Relaxed point defects in Cu2ZnGeTeS3 (Cm)

Each is one defect in a periodic cell, named by the atoms that it adds and removes. Nearby atoms may have rearranged, and its site needn't be the most stable one. Unless it was free, the lattice is the bulk crystal's, which may come from another functional.

Ir in place of one Cu atom (Cu11Ge6IrS18Te6Zn6, charge +2), loosely relaxed in r2SCAN:
48
Lattice="3.9546 7.6567 5.4926 7.7231 3.8284 -5.4891 -7.8472 3.8284 -5.4937" pbc="T T T"
Zn 1.965 7.614 -8.345
S 3.858 7.688 -6.974
Te -0.12 7.643 -6.814
Cu -4.065 5.9 -5.454
Cu 3.926 5.955 -5.452
Cu 3.84 9.396 -5.466
Cu -0.059 9.809 -5.468
Cu 3.893 13.853 -5.503
Cu -0.084 5.496 -5.426
S 5.953 5.685 -4.389
S -2.06 5.645 -4.262
S 1.916 5.782 -4.301
S 1.883 9.513 -4.293
S -2.032 9.623 -4.333
S 5.767 9.684 -4.27
S 5.792 13.38 -4.273
S 1.895 13.478 -4.307
S -5.907 5.877 -4.1
Zn 2.072 3.798 -3.003
Zn -1.884 7.673 -2.986
Ge 1.831 7.651 -2.954
Zn 5.976 7.688 -3.001
Zn 1.992 11.496 -2.97
Ge -2.122 3.771 -2.928
Ge 5.746 3.798 -2.924
Ge 5.643 11.521 -2.899
S 3.922 3.776 -1.568
S 0.012 7.581 -1.585
S 7.781 7.689 -1.503
S 3.849 11.492 -1.538
Te 3.88 7.603 -1.438
Te -0.136 11.453 -1.411
Te 7.705 11.509 -1.392
Te -0.004 3.791 -1.305
Te -3.904 7.768 -1.309
Ir 0.24 1.521 -0.08
Cu -0.038 9.275 -0.06
Cu 3.871 9.748 -0.06
Cu 3.893 5.46 -0.048
Cu -0.017 5.996 0.032
Cu 7.788 9.381 0.026
S 1.953 5.652 1.135
S 1.918 9.647 1.121
S 5.807 9.519 1.152
Zn 1.876 7.656 2.339
Ge 5.722 7.665 2.469
Ge 1.874 3.963 2.679
S 3.771 7.654 3.791

Ir in place of one Cu atom (Cu11Ge6IrS18Te6Zn6, atomic moments summing to 1.6 μB), loosely relaxed in r2SCAN:
48
Lattice="3.9546 7.6567 5.4926 7.7231 3.8284 -5.4891 -7.8472 3.8284 -5.4937" pbc="T T T"
Zn 1.963 7.646 -8.411
S 3.845 7.675 -7.007
Te -0.119 7.642 -6.853
Cu -4.009 5.934 -5.464
Cu 3.851 9.38 -5.484
Cu -0.04 9.796 -5.497
Cu -0.077 5.507 -5.45
Cu 3.888 5.972 -5.449
Cu 3.849 13.821 -5.43
S -2.042 5.687 -4.286
S 5.877 5.691 -4.34
S 1.895 5.813 -4.293
S 1.893 9.513 -4.299
S -2.005 9.633 -4.329
S 5.777 9.649 -4.263
S 5.793 13.353 -4.276
S 1.881 13.489 -4.27
S -5.896 5.827 -4.184
Zn 2.021 3.832 -2.972
Zn -1.895 7.671 -2.976
Zn 5.948 7.654 -2.971
Zn 1.995 11.495 -2.969
Ge -2.096 3.829 -2.92
Ge 5.697 3.856 -2.916
Ge 1.809 7.666 -2.933
Ge 5.683 11.504 -2.908
S -0.001 7.608 -1.569
S 3.886 3.8 -1.546
S 7.799 7.678 -1.521
S 3.874 11.494 -1.547
Te -0.049 3.775 -1.355
Te 3.85 7.638 -1.397
Te -0.103 11.467 -1.407
Te 7.739 11.51 -1.389
Te -3.914 7.741 -1.32
Ir 0.176 1.478 -0.09
Cu 3.896 5.484 -0.009
Cu -0.031 5.936 0.002
Cu -0.021 9.305 -0.036
Cu 7.809 9.371 0.012
Cu 3.888 9.788 -0.02
S 1.934 5.636 1.148
S 1.919 9.671 1.148
S 5.836 9.538 1.158
Zn 1.946 7.652 2.36
Ge 5.731 7.673 2.493
Ge 1.902 3.875 2.634
S 3.827 7.571 3.757

Ir in place of one Cu atom (Cu11Ge6IrS18Te6Zn6, charge -2), loosely relaxed in r2SCAN:
48
Lattice="3.9546 7.6567 5.4926 7.7231 3.8284 -5.4891 -7.8472 3.8284 -5.4937" pbc="T T T"
Zn 2.034 7.378 -8.412
S 3.898 7.638 -6.978
Te -0.089 7.67 -6.915
Cu 3.827 9.503 -5.639
Cu 3.793 13.627 -5.583
Cu 0.037 5.521 -5.532
Cu -3.719 5.888 -5.538
Cu -0.117 9.818 -5.487
Cu 3.93 5.97 -5.43
S 1.884 9.519 -4.385
S -1.866 5.681 -4.286
S 1.949 5.838 -4.293
S 5.892 5.777 -4.319
S -2.066 9.624 -4.323
S 5.741 9.62 -4.334
S 5.732 13.194 -4.337
S 1.883 13.456 -4.29
S -5.465 5.365 -4.237
Zn -2.065 7.674 -2.977
Ge 1.754 7.708 -2.974
Zn 2.027 11.466 -3.037
Ge -2.051 3.848 -2.896
Zn 2.054 3.825 -2.938
Ge 5.65 3.875 -2.925
Zn 5.825 7.673 -2.932
Ge 5.701 11.405 -2.939
S -0.087 7.74 -1.656
Te -4.255 7.733 -1.617
S 3.894 11.468 -1.568
S 7.662 7.691 -1.52
S 3.854 3.808 -1.446
Te 0.021 4.034 -1.355
Te 3.752 7.669 -1.38
Te -0.008 11.426 -1.445
Te 7.711 11.485 -1.338
Cu 0.027 6.229 0.025
Cu 0.012 9.313 0.036
Cu 3.884 9.813 0.042
Cu 3.809 5.522 0.061
Cu 7.773 9.333 0.06
Ir 0.333 2.191 0.358
S 5.821 9.535 1.238
S 1.888 5.852 1.251
S 1.943 9.632 1.266
Ge 1.351 3.616 2.088
Ge 5.682 7.67 2.631
Zn 2.165 7.697 2.694
S 4.002 7.937 4.235

Ir in place of one Cu atom (Cu11Ge6IrS18Te6Zn6, charge -4), loosely relaxed in r2SCAN:
48
Lattice="3.9546 7.6567 5.4926 7.7231 3.8284 -5.4891 -7.8472 3.8284 -5.4937" pbc="T T T"
Zn 1.991 7.681 -8.362
S 3.826 7.697 -6.912
Te -0.072 7.69 -6.799
Cu 3.858 9.508 -5.554
Cu 0.032 9.941 -5.589
Cu -0.04 5.474 -5.431
Cu 3.832 5.93 -5.437
Cu -3.971 5.952 -5.423
Cu 3.821 13.908 -5.311
S -1.933 9.595 -4.436
S 1.959 10.006 -4.414
S 1.932 5.355 -4.324
S -5.91 5.701 -4.3
S -2.009 5.848 -4.348
S 5.814 5.751 -4.292
S 5.77 9.66 -4.286
S 5.776 13.381 -4.213
S 1.844 13.614 -4.206
Ge 1.507 7.673 -3.332
Zn -1.813 7.728 -2.958
Zn 2.043 3.61 -2.921
Ge -2.056 3.93 -2.897
Zn 5.827 7.715 -2.947
Ge 5.715 11.496 -2.905
Zn 2.041 11.668 -2.931
Ge 5.682 3.972 -2.842
Te 3.658 7.644 -1.575
S 7.775 7.757 -1.632
S 3.868 3.776 -1.474
S 3.907 11.49 -1.529
S -0.087 7.607 -1.423
Te -3.869 7.875 -1.382
Te -0.08 11.477 -1.386
Te 7.816 11.501 -1.448
Te -0.015 3.613 -1.286
Cu 3.914 5.576 -0.065
Cu 3.846 9.698 -0.075
Ir 0.045 1.384 0.028
Cu -0.031 5.826 -0.025
Cu -0.015 9.339 0.038
Cu 7.808 9.387 0.002
S 1.963 5.656 1.123
S 5.826 9.418 1.126
S 1.931 9.67 1.186
Zn 2.076 7.645 2.341
Ge 1.928 3.808 2.543
Ge 5.748 7.557 2.464
S 3.889 7.619 3.802

Ir in place of one Cu atom (Cu11Ge6IrS18Te6Zn6, charge -3, atomic moments summing to 0.8 μB), loosely relaxed in r2SCAN:
48
Lattice="3.9546 7.6567 5.4926 7.7231 3.8284 -5.4891 -7.8472 3.8284 -5.4937" pbc="T T T"
Zn 2.081 7.375 -8.503
Te -0.01 7.614 -6.986
S 3.914 7.659 -7.003
Cu -3.729 5.795 -5.639
Cu 3.87 9.511 -5.64
Cu -0.002 9.746 -5.59
Cu 3.781 13.66 -5.554
Cu 0.022 5.508 -5.523
Cu 3.91 6.003 -5.436
S -1.942 9.406 -4.499
S 1.93 9.506 -4.393
S 5.747 13.172 -4.38
S -1.9 5.627 -4.308
S 1.934 5.838 -4.281
S 5.767 9.64 -4.308
S 1.867 13.453 -4.259
S -5.445 5.411 -4.25
S 5.819 5.872 -4.227
Zn -2.033 7.642 -3.049
Ge 1.765 7.712 -2.966
Zn 1.959 11.453 -3.018
Ge -2.016 3.826 -2.895
Zn 2.057 3.809 -2.939
Ge 5.671 3.868 -2.914
Ge 5.694 11.433 -2.926
Zn 5.848 7.752 -2.838
S -0.077 7.71 -1.661
Te -4.208 7.766 -1.613
Te -0.14 11.377 -1.562
S 3.866 11.471 -1.589
S 3.872 3.789 -1.467
S 7.674 7.742 -1.424
Te 7.726 11.525 -1.358
Te 0.037 4.041 -1.298
Te 3.746 7.686 -1.337
Cu 3.844 5.515 0.044
Cu 0.038 9.337 0.001
Cu 0.069 6.258 0.077
Cu 7.775 9.412 0.088
Cu 3.905 9.862 0.054
Ir 0.281 2.244 0.523
S 5.825 9.593 1.234
S 1.948 5.911 1.288
S 1.959 9.632 1.272
Ge 1.365 3.712 2.18
Ge 5.389 7.542 2.527
Zn 2.255 7.75 2.77
S 3.866 8.059 4.498

Ir in place of one Cu atom (Cu11Ge6IrS18Te6Zn6, charge -1, atomic moments summing to 0.8 μB), loosely relaxed in r2SCAN:
48
Lattice="3.9546 7.6567 5.4926 7.7231 3.8284 -5.4891 -7.8472 3.8284 -5.4937" pbc="T T T"
Zn 2.034 7.541 -8.501
S 3.877 7.666 -7.019
Te -0.052 7.695 -6.908
Cu -3.583 5.932 -5.689
Cu 3.809 9.473 -5.598
Cu 3.796 13.616 -5.605
Cu 0.035 5.519 -5.531
Cu 3.862 5.986 -5.491
Cu -0.161 9.82 -5.438
S -5.344 5.554 -4.358
S 1.862 9.497 -4.364
S -1.853 5.661 -4.259
S 1.927 5.826 -4.275
S 5.787 5.817 -4.293
S 5.721 9.652 -4.313
S 5.734 13.269 -4.337
S 1.897 13.508 -4.306
S -2.101 9.658 -4.246
Ge 9.066 7.402 -3.289
Zn 2.067 11.478 -3.063
Ge 5.736 3.895 -2.96
Ge -2.039 3.808 -2.894
Zn 2.042 3.828 -2.937
Zn -2.077 7.65 -2.924
Ge 1.725 7.695 -2.943
Zn 5.802 7.732 -2.888
Ge 5.704 11.463 -2.945
Te -4.27 7.704 -1.564
S -0.104 7.696 -1.606
S 3.903 11.481 -1.571
S 3.948 3.867 -1.548
S 7.626 7.703 -1.465
Te 0.032 11.412 -1.457
Te 3.726 7.674 -1.351
Te 7.726 11.489 -1.363
Te 0.016 3.904 -1.291
Cu 3.811 5.522 0.045
Cu -0.012 6.127 0.026
Cu 0.004 9.301 0.037
Cu 3.884 9.821 0.037
Cu 7.772 9.361 0.069
Ir 0.312 2.079 0.523
S 1.867 5.703 1.229
S 5.817 9.525 1.245
S 1.941 9.613 1.248
Zn 2.135 7.616 2.611
Ge 5.729 7.69 2.639
S 3.994 7.853 4.117

Ir in place of one Cu atom (Cu11Ge6IrS18Te6Zn6, charge +1, atomic moments summing to 0.8 μB), loosely relaxed in r2SCAN:
48
Lattice="3.9546 7.6567 5.4926 7.7231 3.8284 -5.4891 -7.8472 3.8284 -5.4937" pbc="T T T"
Zn 1.971 7.659 -8.395
S 3.848 7.689 -6.986
Te -0.114 7.64 -6.847
Cu -3.978 5.937 -5.461
Cu 3.881 5.974 -5.45
Cu 3.841 9.391 -5.465
Cu -0.049 9.797 -5.493
Cu 3.877 13.848 -5.504
Cu -0.072 5.499 -5.449
S 5.874 5.691 -4.341
S 1.895 5.785 -4.282
S 1.88 9.509 -4.294
S -2.008 9.621 -4.326
S 5.768 9.663 -4.261
S 5.787 13.379 -4.283
S 1.891 13.492 -4.288
S -2.018 5.653 -4.246
S -5.88 5.864 -4.181
Zn 2.06 3.798 -2.982
Zn -1.887 7.67 -2.975
Zn 5.94 7.662 -2.97
Zn 1.986 11.495 -2.968
Ge -2.111 3.783 -2.914
Ge 5.715 3.847 -2.925
Ge 1.821 7.65 -2.941
Ge 5.647 11.518 -2.911
S 3.913 3.791 -1.551
S 0.005 7.581 -1.569
S 7.789 7.679 -1.516
S 3.855 11.49 -1.543
Te 3.852 7.628 -1.398
Te -0.113 11.462 -1.4
Te 7.705 11.516 -1.391
Te -0.01 3.757 -1.302
Te -3.912 7.764 -1.31
Ir 0.209 1.5 -0.134
Cu -0.035 9.283 -0.053
Cu 3.908 5.476 -0.023
Cu -0.021 5.97 0.031
Cu 7.805 9.376 0.011
Cu 3.878 9.777 -0.028
S 1.95 5.639 1.142
S 1.914 9.652 1.138
S 5.827 9.521 1.152
Zn 1.888 7.643 2.345
Ge 5.738 7.665 2.486
Ge 1.882 3.906 2.645
S 3.786 7.628 3.762
